Relaxed structures: Fm-3m Al(110) on Pm-3m CsAu(110)

9 cells of Al(110) on 4 of CsAu(110), with [1-1-4] along [001]; the film is strained by −0.2% and −0.2% in the plane and +0.4% along its normal. The learned potential PET-MAD placed the film on the substrate, for up to three pairs of terminations. DFT then relaxed up to 6 Å on each side of the interface, with the rest of the substrate held and the rest of the film rigid, and the same atoms of each slab alone.

The interface (Al81Au32Cs32), relaxed in r2SCAN+rVV10:
145
Lattice="8.4195 0 0 0 11.907 0 0 0 48" pbc="T T F"
Cs 0.002 2.978 6.538
Cs 4.212 2.978 6.538
Cs 0.002 8.931 6.538
Cs 4.212 8.931 6.538
Au 2.102 0.001 6.72
Au 6.311 0.001 6.72
Au 2.102 5.955 6.72
Au 6.311 5.955 6.72
Au 2.101 2.978 9.496
Au 6.311 2.978 9.496
Au 2.101 8.932 9.496
Au 6.311 8.932 9.496
Cs 4.209 0.001 9.592
Cs 8.419 0.001 9.592
Cs 4.209 5.955 9.592
Cs 8.419 5.955 9.592
Au 2.105 0 12.514
Au 6.315 0 12.514
Cs 0 2.977 12.514
Cs 4.21 2.977 12.514
Au 2.105 5.954 12.514
Au 6.315 5.954 12.514
Cs 0 8.93 12.514
Cs 4.21 8.93 12.514
Cs 0 0 15.49
Cs 4.21 0 15.49
Au 2.105 2.977 15.49
Au 6.315 2.977 15.49
Cs 0 5.954 15.49
Cs 4.21 5.954 15.49
Au 2.105 8.93 15.49
Au 6.315 8.93 15.49
Au 2.105 0 18.467
Au 6.315 0 18.467
Cs 0 2.977 18.467
Cs 4.21 2.977 18.467
Au 2.105 5.954 18.467
Au 6.315 5.954 18.467
Cs 0 8.93 18.467
Cs 4.21 8.93 18.467
Cs 0 0 21.444
Cs 4.21 0 21.444
Au 2.105 2.977 21.444
Au 6.315 2.977 21.444
Cs 0 5.954 21.444
Cs 4.21 5.954 21.444
Au 2.105 8.93 21.444
Au 6.315 8.93 21.444
Au 6.502 0.021 24.245
Au 1.923 5.923 24.25
Au 2.148 0.038 24.303
Cs 4.213 2.973 24.346
Au 6.283 5.908 24.306
Cs 4.215 8.923 24.431
Cs 0.002 2.974 24.534
Cs 0.009 8.929 24.528
Cs 4.67 0.068 27.066
Cs 3.766 5.863 27.068
Cs 7.918 6.029 27.395
Cs 0.529 11.843 27.39
Au 5.571 8.633 28.191
Au 2.836 9.206 28.168
Au 6.122 2.451 29.202
Au 2.334 3.466 29.201
Al 0.017 2.962 30.076
Al 3.775 1.56 30.191
Al 4.681 4.359 30.19
Al 5.615 6.979 30.239
Al 1.827 8.18 30.203
Al 6.63 9.647 30.204
Al 2.836 10.847 30.233
Al 7.302 0.366 30.356
Al 1.154 5.553 30.354
Al 1.355 0.957 31.572
Al 7.101 4.964 31.574
Al 7.966 7.595 31.604
Al 4.227 8.914 31.635
Al 0.49 10.232 31.604
Al 3.348 6.311 31.718
Al 5.107 11.515 31.717
Al 6.043 2.34 31.802
Al 2.413 3.58 31.802
Al 7.486 0.303 33.11
Al 3.734 1.597 33.093
Al 0.018 2.96 33.053
Al 4.722 4.323 33.093
Al 0.97 5.617 33.11
Al 5.673 6.932 33.084
Al 1.873 8.25 33.081
Al 6.582 9.577 33.082
Al 2.782 10.895 33.082
Al 1.402 0.966 34.481
Al 6.094 2.303 34.523
Al 2.362 3.616 34.523
Al 7.054 4.952 34.481
Al 3.297 6.281 34.506
Al 7.984 7.591 34.489
Al 4.228 8.913 34.476
Al 0.472 10.234 34.489
Al 5.158 11.544 34.506
Al 7.502 0.313 35.91
Al 3.76 1.636 35.91
Al 0.018 2.959 35.91
Al 4.695 4.282 35.91
Al 0.953 5.605 35.91
Al 5.631 6.928 35.91
Al 1.889 8.251 35.91
Al 6.566 9.574 35.91
Al 2.824 10.897 35.91
Al 1.421 0.973 37.351
Al 6.098 2.296 37.351
Al 2.356 3.619 37.351
Al 7.034 4.942 37.351
Al 3.292 6.265 37.351
Al 7.969 7.588 37.351
Al 4.227 8.911 37.351
Al 0.485 10.234 37.351
Al 5.163 11.557 37.351
Al 7.503 0.31 38.725
Al 3.761 1.633 38.725
Al 0.019 2.956 38.725
Al 4.696 4.279 38.725
Al 0.954 5.602 38.725
Al 5.632 6.925 38.725
Al 1.89 8.248 38.725
Al 6.567 9.571 38.725
Al 2.825 10.894 38.725
Al 1.42 0.965 40.2
Al 6.098 2.288 40.2
Al 2.356 3.61 40.2
Al 7.033 4.934 40.2
Al 3.291 6.256 40.2
Al 7.969 7.58 40.2
Al 4.227 8.902 40.2
Al 0.485 10.226 40.2
Al 5.162 11.548 40.2
Al 7.5 0.302 41.525
Al 3.758 1.625 41.525
Al 0.016 2.948 41.525
Al 4.694 4.271 41.525
Al 0.952 5.594 41.525
Al 5.629 6.917 41.525
Al 1.887 8.24 41.525
Al 6.565 9.563 41.525
Al 2.823 10.886 41.525

The strained slab of Fm-3m Al(110) alone (Al81), relaxed in r2SCAN+rVV10:
81
Lattice="8.4195 0 0 0 11.907 0 0 0 25.6" pbc="T T F"
Al 7.506 0.311 7.165
Al 3.764 1.634 7.165
Al 0.021 2.957 7.165
Al 4.699 4.28 7.165
Al 0.957 5.603 7.165
Al 5.635 6.926 7.165
Al 1.893 8.249 7.165
Al 6.57 9.572 7.165
Al 2.828 10.895 7.165
Al 1.425 0.972 8.537
Al 6.102 2.296 8.537
Al 2.36 3.618 8.537
Al 7.038 4.941 8.537
Al 3.296 6.264 8.537
Al 7.973 7.587 8.537
Al 4.231 8.911 8.537
Al 0.489 10.233 8.537
Al 5.167 11.556 8.537
Al 7.505 0.311 9.972
Al 3.763 1.634 9.972
Al 0.021 2.957 9.972
Al 4.699 4.28 9.972
Al 0.957 5.603 9.972
Al 5.634 6.926 9.972
Al 1.892 8.249 9.972
Al 6.57 9.572 9.972
Al 2.828 10.895 9.972
Al 1.425 0.975 11.36
Al 6.103 2.298 11.36
Al 2.361 3.621 11.36
Al 7.038 4.944 11.36
Al 3.296 6.267 11.36
Al 7.974 7.59 11.36
Al 4.232 8.913 11.36
Al 0.49 10.236 11.36
Al 5.167 11.559 11.36
Al 7.507 0.316 12.791
Al 3.765 1.639 12.791
Al 0.023 2.962 12.791
Al 4.7 4.285 12.791
Al 0.958 5.608 12.791
Al 5.636 6.931 12.791
Al 1.894 8.254 12.791
Al 6.571 9.577 12.791
Al 2.829 10.9 12.791
Al 1.425 0.976 14.233
Al 6.103 2.299 14.233
Al 2.361 3.622 14.233
Al 7.038 4.945 14.233
Al 3.297 6.268 14.233
Al 7.974 7.591 14.233
Al 4.232 8.914 14.233
Al 0.49 10.237 14.233
Al 5.168 11.56 14.233
Al 7.508 0.313 15.607
Al 3.766 1.636 15.607
Al 0.024 2.959 15.607
Al 4.701 4.282 15.607
Al 0.959 5.605 15.607
Al 5.637 6.928 15.607
Al 1.895 8.251 15.607
Al 6.572 9.574 15.607
Al 2.83 10.897 15.607
Al 1.425 0.967 17.082
Al 6.102 2.29 17.082
Al 2.36 3.613 17.082
Al 7.038 4.936 17.082
Al 3.296 6.259 17.082
Al 7.973 7.582 17.082
Al 4.231 8.905 17.082
Al 0.489 10.228 17.082
Al 5.167 11.551 17.082
Al 7.505 0.305 18.406
Al 3.763 1.628 18.406
Al 0.021 2.951 18.406
Al 4.699 4.274 18.406
Al 0.957 5.597 18.406
Al 5.634 6.92 18.406
Al 1.892 8.243 18.406
Al 6.569 9.566 18.406
Al 2.828 10.889 18.406
